Relaxed structures from a DFT study of interstitial H at the coherent twin boundary on (111) in GaP (F-43m); a rotation twin

They can include metastable forms, forms that only their symmetry keeps from distorting, and reference structures, such as a clean host or a free molecule. Many lattices were held, and may come from another functional. Learned potentials proposed many of the starting structures, and made any amorphous part.

A periodic cell with the fault and a point defect at one site (144 Ga, 1 H and 144 P atoms, charge +1), relaxed in r2SCAN:
289
Lattice="11.5961 -6.695 0 0 13.3901 0 0 0 37.8991" pbc="T T T"
P 9.661 -3.359 2.346
P 3.866 -0.012 2.347
P 7.73 -0.011 2.349
P 11.593 -0.012 2.344
P 1.932 3.337 2.348
P 5.798 3.336 2.346
P 9.662 3.337 2.348
P 3.867 6.683 2.344
P 7.729 6.684 2.349
P 11.594 6.683 2.347
P 1.932 10.018 2.333
P 5.798 10.032 2.348
Ga 11.593 -4.473 3.124
Ga 5.799 -1.127 3.131
Ga 9.663 -1.128 3.129
Ga 3.866 2.222 3.124
Ga 7.731 2.221 3.13
Ga 11.594 2.218 3.126
Ga 1.932 5.571 3.12
Ga 5.798 5.567 3.129
Ga 9.661 5.568 3.131
Ga 3.866 8.913 3.126
Ga 7.73 8.916 3.13
Ga 1.932 12.246 3.101
P 11.592 -4.475 5.504
P 5.806 -1.128 5.506
P 9.666 -1.131 5.505
P 3.872 2.22 5.505
P 7.732 2.22 5.503
P 1.934 5.582 5.496
P 5.8 5.564 5.505
P 9.66 5.567 5.507
P -0.001 8.909 5.499
P 3.871 8.909 5.499
P 7.733 8.915 5.503
P 1.935 12.219 5.469
Ga 1.934 1.065 6.181
Ga 7.736 -2.247 6.295
Ga 5.806 1.101 6.29
Ga 9.664 1.103 6.286
Ga 7.73 4.448 6.295
Ga 11.587 4.441 6.283
Ga 0.015 4.46 6.267
Ga 3.854 4.461 6.267
Ga 1.935 7.811 6.293
Ga 5.803 7.797 6.286
Ga 9.659 7.797 6.29
Ga 3.88 11.136 6.282
P 1.937 0.771 8.544
P 9.664 -5.581 8.662
P 7.744 -2.238 8.666
P 11.549 -2.185 8.652
P 5.805 1.114 8.662
P 9.641 1.118 8.656
P 11.581 4.41 8.656
P 3.921 4.51 8.652
P 7.726 4.457 8.666
P 1.937 7.807 8.665
P 5.829 7.813 8.656
P 3.888 11.103 8.655
H 1.939 2.115 8.999
Ga 5.827 -3.364 9.471
Ga 9.657 -3.36 9.498
Ga 3.95 -0.087 9.479
Ga 7.733 -0.011 9.472
Ga 11.572 0.055 9.474
Ga 5.814 3.334 9.497
Ga 9.644 3.331 9.471
Ga 11.52 6.61 9.48
Ga 7.737 6.683 9.473
Ga 3.899 6.75 9.474
Ga 1.937 10.031 9.472
Ga 1.937 3.896 9.661
P 5.807 -3.342 11.845
P 3.88 -0.003 11.841
P 7.737 0.003 11.846
P 9.665 3.353 11.845
P 0 6.712 11.849
P 3.877 6.712 11.849
P 7.735 6.698 11.846
P 11.592 6.693 11.842
P 1.938 10.047 11.845
P 9.669 -3.345 11.863
P 5.804 3.349 11.862
P 1.938 3.393 11.919
Ga 1.939 1.096 12.616
Ga 9.661 1.128 12.65
Ga 1.938 7.82 12.649
Ga 0.005 11.154 12.646
Ga 3.871 11.153 12.646
Ga 9.662 -5.578 12.651
Ga 7.732 -2.225 12.65
Ga 11.57 -2.198 12.681
Ga 5.81 1.116 12.651
Ga 3.903 4.496 12.681
Ga 7.74 4.47 12.65
Ga 5.811 7.822 12.65
P 9.67 -5.576 15.007
P 3.873 -2.226 15.003
P 7.737 -2.226 15.008
P 1.939 1.129 14.981
P 5.805 1.119 15.007
P 9.668 1.124 15.007
P -0.001 4.478 15.028
P 3.878 4.477 15.027
P 7.738 4.47 15.008
P 1.939 7.819 15.006
P 5.807 7.819 15.008
P 0.006 11.165 15.003
Ga 7.738 -4.457 15.801
Ga 1.94 -1.107 15.787
Ga 5.804 -1.112 15.801
Ga 9.66 -1.103 15.81
Ga 0.005 2.237 15.795
Ga 3.873 2.236 15.794
Ga 7.736 2.238 15.801
Ga 1.939 5.592 15.807
Ga 5.813 5.592 15.81
Ga 9.67 5.582 15.801
Ga 0.006 8.934 15.799
Ga 3.872 8.933 15.799
P 1.938 -1.107 18.15
P 7.737 -4.459 18.16
P 5.803 -1.111 18.16
P 9.667 -1.108 18.166
P 0.007 2.236 18.155
P 3.869 2.236 18.155
P 7.736 2.237 18.16
P 1.939 5.586 18.164
P 5.806 5.587 18.166
P 9.67 5.584 18.16
P 0.005 8.933 18.158
P 3.871 8.933 18.159
Ga 9.67 -3.343 18.95
Ga 0.006 0.005 18.949
Ga 3.87 0.005 18.949
Ga 1.938 3.352 18.949
Ga 5.803 3.352 18.949
Ga 1.938 10.051 18.946
Ga 5.804 -3.342 18.951
Ga 7.733 0.006 18.954
Ga 9.668 3.352 18.951
Ga 0.005 6.702 18.953
Ga 3.871 6.702 18.953
Ga 7.739 6.701 18.955
P 5.801 -3.345 21.312
P 9.667 -3.346 21.311
P 0.003 0.002 21.31
P 3.867 0.003 21.31
P 7.732 0.003 21.314
P 1.936 3.349 21.31
P 5.8 3.349 21.311
P 9.666 3.35 21.312
P 0.003 6.698 21.313
P 3.868 6.698 21.313
P 7.734 6.698 21.314
P 1.935 10.047 21.308
Ga 9.667 -5.577 22.102
Ga 3.867 -2.229 22.1
Ga 7.733 -2.23 22.101
Ga 1.935 1.118 22.101
Ga 5.799 1.118 22.102
Ga 9.665 1.118 22.102
Ga 0.003 4.465 22.101
Ga 3.867 4.465 22.1
Ga 7.733 4.465 22.101
Ga 1.935 7.815 22.1
Ga 5.801 7.813 22.102
Ga 0.002 11.16 22.101
P 9.663 -5.579 24.464
P 3.865 -2.232 24.463
P 7.731 -2.232 24.463
P 1.932 1.116 24.463
P 5.797 1.115 24.464
P 9.663 1.115 24.464
P 0 4.463 24.463
P 3.865 4.463 24.463
P 7.73 4.463 24.463
P 1.932 7.811 24.463
P 5.798 7.811 24.465
P 0 11.158 24.463
Ga 7.73 -4.464 25.252
Ga 1.932 -1.117 25.251
Ga 5.797 -1.117 25.251
Ga 9.663 -1.117 25.251
Ga 0 2.231 25.252
Ga 3.864 2.231 25.252
Ga 7.73 2.231 25.252
Ga 1.932 5.579 25.251
Ga 5.797 5.578 25.251
Ga 9.662 5.578 25.251
Ga -0.001 8.926 25.252
Ga 3.864 8.926 25.252
P 11.593 -4.467 27.615
P 5.795 -1.12 27.615
P 9.66 -1.12 27.615
P 3.862 2.228 27.615
P 7.728 2.228 27.615
P 11.593 2.228 27.615
P 1.93 5.576 27.615
P 5.795 5.575 27.615
P 9.66 5.576 27.615
P 3.862 8.923 27.615
P 7.728 8.923 27.615
P 1.93 12.271 27.615
Ga 9.66 -3.352 28.407
Ga 3.862 -0.004 28.406
Ga 7.728 -0.004 28.406
Ga 11.593 -0.004 28.406
Ga 1.93 3.343 28.406
Ga 5.795 3.343 28.407
Ga 9.66 3.344 28.406
Ga 3.862 6.691 28.406
Ga 7.727 6.691 28.407
Ga 11.593 6.691 28.407
Ga 1.929 10.039 28.407
Ga 5.795 10.038 28.407
P 9.659 -3.354 30.785
P 3.861 -0.006 30.785
P 7.727 -0.006 30.785
P 11.592 -0.006 30.785
P 1.929 3.341 30.784
P 5.794 3.342 30.785
P 9.659 3.342 30.785
P 3.861 6.689 30.785
P 7.726 6.689 30.785
P 11.592 6.689 30.785
P 1.928 10.037 30.785
P 5.794 10.036 30.785
Ga 11.592 -4.469 31.571
Ga 5.794 -1.122 31.571
Ga 9.659 -1.122 31.571
Ga 3.861 2.225 31.571
Ga 7.727 2.226 31.571
Ga 11.592 2.226 31.571
Ga 1.929 5.572 31.57
Ga 5.794 5.573 31.571
Ga 9.659 5.573 31.571
Ga 3.861 8.921 31.571
Ga 7.727 8.921 31.571
Ga 1.929 12.268 31.571
P 11.591 -4.472 33.938
P 5.793 -1.124 33.938
P 9.658 -1.124 33.939
P 3.861 2.223 33.938
P 7.726 2.224 33.938
P 11.591 2.223 33.938
P 1.928 5.569 33.936
P 5.793 5.571 33.939
P 9.659 5.571 33.938
P 3.861 8.918 33.938
P 7.726 8.919 33.939
P 1.928 12.266 33.939
Ga 7.726 -2.24 34.721
Ga 11.591 -2.241 34.72
Ga 1.928 1.107 34.721
Ga 5.794 1.107 34.721
Ga 9.658 1.108 34.721
Ga 3.86 4.455 34.72
Ga 7.727 4.456 34.721
Ga 11.591 4.455 34.721
Ga 1.928 7.8 34.717
Ga 5.794 7.802 34.721
Ga 9.658 7.803 34.721
Ga 3.861 11.15 34.721
P 7.727 -2.241 37.092
P 11.592 -2.243 37.091
P 1.929 1.106 37.093
P 5.795 1.106 37.092
P 9.659 1.107 37.092
P 3.862 4.453 37.091
P 7.727 4.454 37.092
P 11.592 4.453 37.091
P 1.929 7.796 37.086
P 5.795 7.802 37.092
P 9.659 7.801 37.092
P 3.862 11.149 37.091
Ga 9.659 -3.358 37.872
Ga 3.863 -0.01 37.873
Ga 7.728 -0.01 37.875
Ga 11.592 -0.011 37.87
Ga 1.929 3.338 37.872
Ga 5.795 3.337 37.872
Ga 9.66 3.338 37.874
Ga 3.863 6.684 37.871
Ga 7.727 6.685 37.875
Ga 11.591 6.685 37.873
Ga 1.929 10.027 37.863
Ga 5.795 10.033 37.874

A periodic cell with the fault and a point defect at one site (144 Ga, 1 H and 144 P atoms, charge +1), relaxed in r2SCAN:
289
Lattice="11.5961 -6.695 0 0 13.3901 0 0 0 37.8991" pbc="T T T"
Ga 11.586 -6.69 -0.003
Ga 9.654 -3.344 0.001
Ga 3.855 0.005 -0.002
Ga 7.72 0.004 -0.002
Ga 11.585 0.005 -0.001
Ga 1.922 3.352 -0.002
Ga 5.788 3.352 -0.002
Ga 9.653 3.352 -0.001
Ga 3.854 6.7 -0.002
Ga 7.72 6.699 -0.001
Ga 1.922 10.048 0.001
Ga 5.787 10.046 -0.001
P 11.588 -6.69 2.359
P 5.789 -3.343 2.36
P 9.655 -3.343 2.362
P 3.857 0.005 2.359
P 7.722 0.005 2.359
P 11.587 0.005 2.36
P 1.924 3.352 2.359
P 5.789 3.352 2.359
P 9.654 3.352 2.36
P 3.857 6.7 2.359
P 7.722 6.7 2.36
P 1.924 10.048 2.361
Ga 7.722 -4.459 3.15
Ga 11.588 -4.458 3.15
Ga 1.925 -1.11 3.15
Ga 5.79 -1.111 3.149
Ga 9.655 -1.111 3.149
Ga 3.857 2.237 3.149
Ga 7.722 2.237 3.149
Ga 11.587 2.237 3.149
Ga 1.924 5.584 3.149
Ga 5.79 5.584 3.149
Ga 9.655 5.584 3.148
Ga 3.857 8.931 3.149
P 7.724 -4.459 5.513
P 11.59 -4.459 5.512
P 1.926 -1.111 5.512
P 5.792 -1.112 5.511
P 9.657 -1.111 5.512
P 3.859 2.236 5.512
P 7.724 2.236 5.512
P 11.589 2.236 5.512
P 1.926 5.584 5.512
P 5.791 5.583 5.512
P 9.657 5.584 5.511
P 3.859 8.931 5.512
Ga 9.657 -5.575 6.3
Ga 3.859 -2.227 6.3
Ga 7.725 -2.227 6.3
Ga 11.59 -2.228 6.299
Ga 1.927 1.12 6.3
Ga 5.792 1.12 6.299
Ga 9.657 1.12 6.3
Ga 3.859 4.468 6.3
Ga 7.725 4.468 6.299
Ga 11.59 4.468 6.299
Ga 1.927 7.815 6.299
Ga 5.792 7.815 6.3
P 9.66 -5.577 8.663
P 3.862 -2.229 8.663
P 7.727 -2.229 8.663
P 11.592 -2.229 8.663
P 1.929 1.119 8.663
P 5.794 1.118 8.663
P 9.66 1.119 8.663
P 3.862 4.466 8.663
P 7.727 4.466 8.663
P 11.592 4.466 8.663
P 1.929 7.814 8.663
P 5.794 7.813 8.663
Ga 11.593 -6.692 9.455
Ga 5.795 -3.345 9.455
Ga 9.66 -3.345 9.454
Ga 3.862 0.003 9.455
Ga 7.728 0.003 9.455
Ga 11.593 0.003 9.455
Ga 1.93 3.35 9.455
Ga 5.795 3.35 9.454
Ga 9.66 3.35 9.455
Ga 3.862 6.698 9.455
Ga 7.728 6.698 9.455
Ga 1.929 10.045 9.454
P 5.798 -3.347 11.833
P 9.663 -3.347 11.833
P 0 0.001 11.833
P 3.865 0.001 11.833
P 7.73 0.001 11.833
P 1.932 3.348 11.833
P 5.797 3.348 11.833
P 9.663 3.348 11.833
P -0.001 6.696 11.833
P 3.865 6.696 11.833
P 7.73 6.696 11.833
P 1.932 10.043 11.833
Ga 9.663 -5.579 12.619
Ga 3.865 -2.231 12.619
Ga 7.731 -2.231 12.619
Ga 1.933 1.116 12.62
Ga 5.798 1.116 12.62
Ga 9.663 1.116 12.619
Ga 0 4.463 12.619
Ga 3.865 4.464 12.619
Ga 7.73 4.464 12.619
Ga 1.932 7.811 12.619
Ga 5.798 7.811 12.62
Ga 0 11.158 12.619
P 9.666 -5.58 14.986
P 3.868 -2.232 14.986
P 7.734 -2.233 14.986
P 1.935 1.115 14.987
P 5.801 1.115 14.987
P 9.667 1.115 14.987
P 0.003 4.462 14.986
P 3.868 4.462 14.987
P 7.733 4.462 14.986
P 1.935 7.81 14.986
P 5.801 7.81 14.987
P 0.003 11.157 14.986
Ga 7.734 -4.465 15.769
Ga 1.936 -1.118 15.769
Ga 5.801 -1.117 15.768
Ga 9.667 -1.118 15.768
Ga 0.003 2.231 15.769
Ga 3.868 2.23 15.769
Ga 7.734 2.23 15.769
Ga 1.936 5.578 15.768
Ga 5.801 5.579 15.769
Ga 9.665 5.577 15.768
Ga 0.003 8.926 15.77
Ga 3.868 8.926 15.769
P 7.737 -4.465 18.14
P 1.938 -1.119 18.139
P 5.804 -1.118 18.139
P 9.671 -1.119 18.139
P 0.005 2.229 18.139
P 3.87 2.229 18.14
P 7.737 2.229 18.14
P 1.938 5.578 18.139
P 5.804 5.578 18.14
P 9.667 5.576 18.138
P 0.006 8.925 18.141
P 3.87 8.926 18.139
Ga 9.669 -3.35 18.923
Ga 5.804 -3.35 18.922
Ga 3.871 -0.004 18.919
Ga 7.738 -0.004 18.918
Ga 1.937 3.346 18.919
Ga 5.804 3.346 18.918
Ga 9.67 3.345 18.923
Ga 0.006 6.693 18.922
Ga 3.871 6.695 18.918
Ga 7.737 6.694 18.923
Ga 1.938 10.04 18.923
Ga 0.003 13.386 18.917
P 5.805 -3.349 21.295
P 9.67 -3.35 21.296
P 3.871 -0.005 21.292
P 7.742 -0.006 21.29
P 1.936 3.346 21.292
P 5.806 3.347 21.293
P 9.673 3.345 21.296
P 0.007 6.693 21.295
P 3.871 6.699 21.29
P 7.738 6.696 21.296
P 1.939 10.041 21.296
P 0 13.384 21.288
Ga 9.671 -5.58 22.081
Ga 3.872 -2.236 22.078
Ga 7.737 -2.235 22.078
Ga 1.931 1.109 22.058
Ga 5.809 1.11 22.057
Ga 9.671 1.114 22.076
Ga 0.005 4.462 22.078
Ga 3.87 4.466 22.058
Ga 7.741 4.464 22.071
Ga 1.938 7.81 22.079
Ga 5.804 7.81 22.076
Ga 0.008 11.157 22.081
P 1.944 1.119 24.43
P 5.83 1.099 24.435
P 3.871 4.492 24.436
P 7.747 4.469 24.447
P 9.678 -5.577 24.457
P 7.739 -2.234 24.452
P 9.676 1.114 24.451
P 0.002 4.466 24.453
P 1.938 7.813 24.453
P 5.806 7.817 24.451
P 0.013 11.164 24.457
P 3.871 11.153 24.453
Ga 3.909 2.251 25.119
Ga 7.741 -4.464 25.238
Ga 1.949 -1.114 25.245
Ga 5.803 -1.131 25.238
Ga 9.665 -1.116 25.244
Ga 0.012 2.241 25.244
Ga 7.747 2.239 25.212
Ga 1.926 5.584 25.238
Ga 5.816 5.584 25.211
Ga 9.679 5.584 25.242
Ga 0.008 8.931 25.238
Ga 3.869 8.923 25.244
H 2.587 1.513 27.019
P 11.576 -4.451 27.624
P 5.814 -1.136 27.61
P 9.658 -1.121 27.614
P 3.732 2.153 27.571
P 7.748 2.203 27.592
P 11.587 2.222 27.608
P 1.924 5.603 27.61
P 5.783 5.611 27.591
P 9.669 5.582 27.612
P 3.858 8.926 27.613
P 7.718 8.924 27.608
P 1.933 12.252 27.623
Ga 9.64 -3.351 28.418
Ga 0.007 0.004 28.424
Ga 7.731 -0.026 28.434
Ga 11.578 0.002 28.422
Ga 9.682 3.357 28.42
Ga 3.843 6.71 28.434
Ga 7.749 6.707 28.42
Ga 1.917 10.025 28.418
Ga 5.79 10.026 28.422
Ga 3.888 -0.099 28.47
Ga 1.857 3.419 28.474
Ga 6.059 3.5 28.508
P 9.65 -3.349 30.793
P 3.861 -0.018 30.822
P 7.724 -0.007 30.802
P 11.585 0 30.796
P 5.786 3.345 30.814
P 9.656 3.348 30.792
P 1.912 3.359 30.825
P 3.852 6.699 30.802
P 7.724 6.695 30.792
P 11.588 6.695 30.797
P 1.921 10.038 30.793
P 5.789 10.039 30.796
Ga 11.572 -4.469 31.6
Ga 5.8 -1.128 31.61
Ga 9.659 -1.121 31.597
Ga 3.832 2.216 31.591
Ga 7.74 2.218 31.599
Ga 11.588 2.229 31.594
Ga 1.92 5.595 31.61
Ga 5.787 5.6 31.599
Ga 9.655 5.579 31.593
Ga 3.855 8.933 31.597
Ga 7.721 8.927 31.595
Ga 1.913 12.263 31.6
P 3.859 2.235 33.948
P 11.584 -4.461 33.956
P 5.791 -1.118 33.963
P 9.654 -1.115 33.954
P 7.721 2.234 33.954
P 11.585 2.234 33.952
P 1.921 5.586 33.963
P 5.789 5.581 33.954
P 9.655 5.582 33.951
P 3.855 8.929 33.954
P 7.721 8.927 33.953
P 1.922 12.274 33.956
Ga 11.584 -2.23 34.75
Ga 1.922 1.117 34.743
Ga 5.789 1.115 34.746
Ga 9.655 1.116 34.746
Ga 3.854 4.468 34.746
Ga 7.724 4.468 34.746
Ga 11.585 4.464 34.748
Ga 5.788 7.816 34.747
Ga 9.652 7.812 34.748
Ga 3.854 11.159 34.75
Ga 7.725 -2.233 34.751
Ga 1.922 7.818 34.751
P 7.721 -2.229 37.109
P 11.585 -2.228 37.109
P 1.924 1.121 37.103
P 5.787 1.121 37.105
P 9.652 1.121 37.106
P 3.855 4.467 37.105
P 7.72 4.468 37.105
P 11.585 4.468 37.107
P 1.921 7.817 37.109
P 5.787 7.814 37.106
P 9.653 7.815 37.107
P 3.855 11.162 37.108

A periodic cell with the fault and a point defect at one site (144 Ga, 1 H and 144 P atoms, charge +1), relaxed in r2SCAN:
289
Lattice="11.5961 -6.695 0 0 13.3901 0 0 0 37.8991" pbc="T T T"
P 2.229 3.516 2.232
P 5.781 -3.33 2.346
P 9.595 -3.33 2.343
P 9.672 3.322 2.347
P 5.849 3.355 2.346
P 11.578 6.625 2.343
P 3.899 6.734 2.346
P 3.869 -0.003 2.351
P 7.737 -0.005 2.353
P 0.001 6.697 2.351
P 7.73 6.693 2.353
P 1.932 10.048 2.353
H 1.067 2.848 2.694
Ga 1.951 -1.125 3.174
Ga 5.805 -1.112 3.156
Ga 9.667 -1.098 3.174
Ga 3.975 2.203 3.169
Ga 7.754 2.218 3.155
Ga 9.625 5.526 3.159
Ga 5.805 5.582 3.157
Ga 1.965 5.686 3.169
Ga 0.008 8.929 3.156
Ga 7.667 8.918 3.159
Ga 3.866 8.951 3.156
Ga 11.121 -4.739 3.348
P 5.79 -1.12 5.518
P 9.645 -1.113 5.527
P 3.861 2.229 5.521
P 7.722 2.226 5.518
P 11.589 2.225 5.518
P 1.929 5.575 5.521
P 5.792 5.576 5.519
P 9.651 5.566 5.523
P 3.857 8.922 5.519
P 7.714 8.922 5.523
P 1.926 12.258 5.526
P 11.569 -4.479 5.593
Ga 7.715 -2.236 6.32
Ga 11.576 -2.206 6.316
Ga 1.945 1.086 6.316
Ga 5.795 1.107 6.32
Ga 9.654 1.122 6.321
Ga 3.864 4.462 6.317
Ga 7.717 4.453 6.32
Ga 11.585 4.451 6.32
Ga 1.925 7.812 6.32
Ga 5.782 7.804 6.32
Ga 3.865 11.148 6.321
Ga 9.612 7.781 6.362
P 7.72 -2.236 8.677
P 11.588 -2.237 8.673
P 1.924 1.112 8.673
P 5.789 1.111 8.677
P 9.654 1.112 8.678
P 3.857 4.459 8.674
P 7.72 4.456 8.678
P 11.587 4.456 8.677
P 1.923 7.806 8.677
P 5.786 7.805 8.678
P 9.644 7.8 8.705
P 3.857 11.153 8.678
Ga 9.652 -3.347 9.477
Ga 3.858 -0.006 9.475
Ga 7.722 -0.004 9.476
Ga 11.587 -0.003 9.475
Ga 1.927 3.344 9.473
Ga 5.788 3.341 9.476
Ga 9.653 3.343 9.478
Ga 3.855 6.69 9.476
Ga 7.709 6.683 9.488
Ga 11.59 6.686 9.477
Ga 1.925 10.037 9.476
Ga 5.788 10.036 9.478
P 9.656 -3.349 11.847
P 3.857 -0.003 11.846
P 7.723 -0.003 11.847
P 11.588 -0.003 11.846
P 1.925 3.345 11.844
P 5.789 3.344 11.847
P 9.655 3.345 11.848
P 3.857 6.692 11.847
P 11.59 6.692 11.847
P 1.925 10.04 11.847
P 5.79 10.039 11.849
P 7.719 6.69 11.855
Ga 7.723 -2.234 12.641
Ga 11.589 -2.234 12.64
Ga 1.926 1.114 12.64
Ga 5.79 1.113 12.64
Ga 9.656 1.113 12.64
Ga 3.857 4.46 12.64
Ga 7.722 4.458 12.644
Ga 11.589 4.46 12.641
Ga 1.925 7.808 12.64
Ga 5.787 7.808 12.644
Ga 9.655 7.808 12.639
Ga 3.857 11.156 12.641
P 7.725 -2.233 15
P 11.591 -2.233 14.999
P 1.927 1.115 15
P 5.792 1.114 15
P 9.658 1.114 15
P 3.859 4.462 15
P 7.724 4.461 15.002
P 11.59 4.463 15
P 1.926 7.809 15
P 5.791 7.81 15.002
P 9.658 7.81 14.999
P 3.859 11.157 15
Ga 11.59 -4.464 15.789
Ga 5.792 -1.117 15.789
Ga 9.658 -1.117 15.789
Ga 3.86 2.23 15.789
Ga 7.725 2.229 15.79
Ga 11.59 2.231 15.789
Ga 1.927 5.578 15.789
Ga 5.792 5.578 15.79
Ga 9.657 5.578 15.789
Ga 3.858 8.926 15.79
Ga 7.725 8.925 15.789
Ga 1.927 12.273 15.789
P 11.593 -4.464 18.152
P 5.795 -1.117 18.152
P 9.66 -1.117 18.152
P 3.862 2.23 18.152
P 7.727 2.23 18.153
P 11.593 2.231 18.152
P 1.929 5.578 18.152
P 5.794 5.578 18.152
P 9.66 5.578 18.152
P 3.862 8.926 18.153
P 7.728 8.925 18.152
P 1.929 12.273 18.152
Ga 9.66 -3.349 18.94
Ga 3.862 -0.001 18.94
Ga 7.728 -0.002 18.94
Ga 11.593 -0.001 18.94
Ga 1.93 3.346 18.94
Ga 5.795 3.346 18.94
Ga 9.66 3.346 18.94
Ga 3.862 6.694 18.94
Ga 7.728 6.693 18.94
Ga 11.593 6.694 18.94
Ga 1.93 10.041 18.94
Ga 5.795 10.042 18.94
P 5.798 -3.347 21.304
P 9.663 -3.347 21.304
P -0.001 0.001 21.304
P 3.865 0.001 21.305
P 7.73 0.001 21.305
P 1.932 3.348 21.304
P 5.797 3.348 21.305
P 9.663 3.348 21.304
P 0 6.696 21.304
P 3.865 6.696 21.305
P 7.73 6.696 21.304
P 1.932 10.043 21.304
Ga 9.663 -5.578 22.09
Ga 3.865 -2.231 22.091
Ga 7.731 -2.231 22.091
Ga 1.932 1.117 22.091
Ga 5.798 1.116 22.091
Ga 9.663 1.117 22.091
Ga 0 4.464 22.091
Ga 3.865 4.464 22.091
Ga 7.73 4.464 22.091
Ga 1.932 7.812 22.091
Ga 5.798 7.812 22.091
Ga 0 11.159 22.09
P 9.667 -5.578 24.457
P 3.869 -2.23 24.457
P 7.734 -2.23 24.457
P 1.936 1.117 24.457
P 5.801 1.118 24.457
P 9.667 1.117 24.457
P 0.003 4.465 24.457
P 3.869 4.465 24.457
P 7.734 4.465 24.457
P 1.936 7.812 24.457
P 5.801 7.813 24.457
P 0.004 11.16 24.457
Ga 7.734 -4.461 25.241
Ga 1.936 -1.115 25.242
Ga 5.802 -1.114 25.241
Ga 9.667 -1.114 25.242
Ga 0.003 2.234 25.241
Ga 3.868 2.233 25.242
Ga 7.735 2.233 25.241
Ga 1.936 5.581 25.242
Ga 5.801 5.581 25.242
Ga 9.667 5.58 25.241
Ga 0.003 8.929 25.241
Ga 3.868 8.928 25.241
P 7.738 -4.46 27.608
P 1.94 -1.114 27.609
P 5.806 -1.113 27.609
P 9.671 -1.113 27.609
P 0.007 2.234 27.609
P 3.872 2.234 27.609
P 7.738 2.234 27.609
P 1.94 5.581 27.609
P 5.806 5.582 27.609
P 9.672 5.581 27.608
P 0.007 8.929 27.609
P 3.872 8.929 27.609
Ga 5.805 -3.345 28.397
Ga 9.671 -3.345 28.397
Ga 0.008 0.003 28.396
Ga 3.873 0.002 28.398
Ga 7.738 0.002 28.398
Ga 1.94 3.35 28.398
Ga 5.806 3.349 28.396
Ga 9.671 3.35 28.397
Ga 0.007 6.698 28.397
Ga 3.872 6.698 28.397
Ga 7.74 6.698 28.394
Ga 1.94 10.045 28.398
P 5.808 -3.345 30.779
P 9.675 -3.344 30.779
P 0.012 0.003 30.779
P 3.877 0.001 30.78
P 7.741 0.002 30.78
P 5.809 3.349 30.779
P 9.674 3.349 30.78
P 1.944 3.35 30.781
P 0.011 6.698 30.78
P 3.876 6.698 30.779
P 7.746 6.7 30.775
P 1.943 10.045 30.78
Ga 7.742 -4.46 31.561
Ga 1.944 -1.114 31.563
Ga 5.81 -1.114 31.565
Ga 9.675 -1.113 31.563
Ga 0.011 2.234 31.562
Ga 3.877 2.233 31.563
Ga 7.742 2.234 31.564
Ga 1.943 5.582 31.563
Ga 5.814 5.584 31.553
Ga 9.676 5.581 31.561
Ga 0.011 8.93 31.565
Ga 3.876 8.929 31.564
P 7.743 -4.458 33.931
P 1.946 -1.115 33.934
P 5.811 -1.114 33.936
P 9.676 -1.112 33.934
P 0.012 2.234 33.935
P 3.88 2.233 33.934
P 7.744 2.233 33.935
P 1.946 5.583 33.934
P 5.823 5.588 33.921
P 9.678 5.58 33.932
P 0.013 8.93 33.936
P 3.878 8.93 33.935
Ga 9.674 -5.578 34.706
Ga 3.879 -2.229 34.717
Ga 7.745 -2.229 34.717
Ga 1.945 1.116 34.711
Ga 5.812 1.117 34.717
Ga 9.677 1.119 34.718
Ga 0.011 4.467 34.711
Ga 3.893 4.474 34.688
Ga 7.747 4.466 34.713
Ga 1.946 7.815 34.717
Ga 5.812 7.815 34.713
Ga 0.014 11.161 34.717
P 3.877 -2.228 37.091
P 7.746 -2.228 37.092
P 1.946 1.113 37.091
P 5.813 1.115 37.092
P 9.676 1.119 37.091
P 0.008 4.47 37.091
P 3.914 4.487 37.056
P 7.748 4.465 37.087
P 1.943 7.818 37.092
P 5.812 7.819 37.087
P 9.662 7.806 37.083
P 0.015 11.163 37.093
Ga 1.977 3.369 37.768
Ga 11.593 -6.685 37.856
Ga 9.674 -3.361 37.856
Ga 5.811 -3.342 37.874
Ga 3.883 0 37.878
Ga 7.747 0.003 37.881
Ga 5.823 3.345 37.871
Ga 9.677 3.35 37.874
Ga 0.013 6.704 37.878
Ga 3.88 6.712 37.871
Ga 7.731 6.691 37.88
Ga 1.947 10.049 37.881
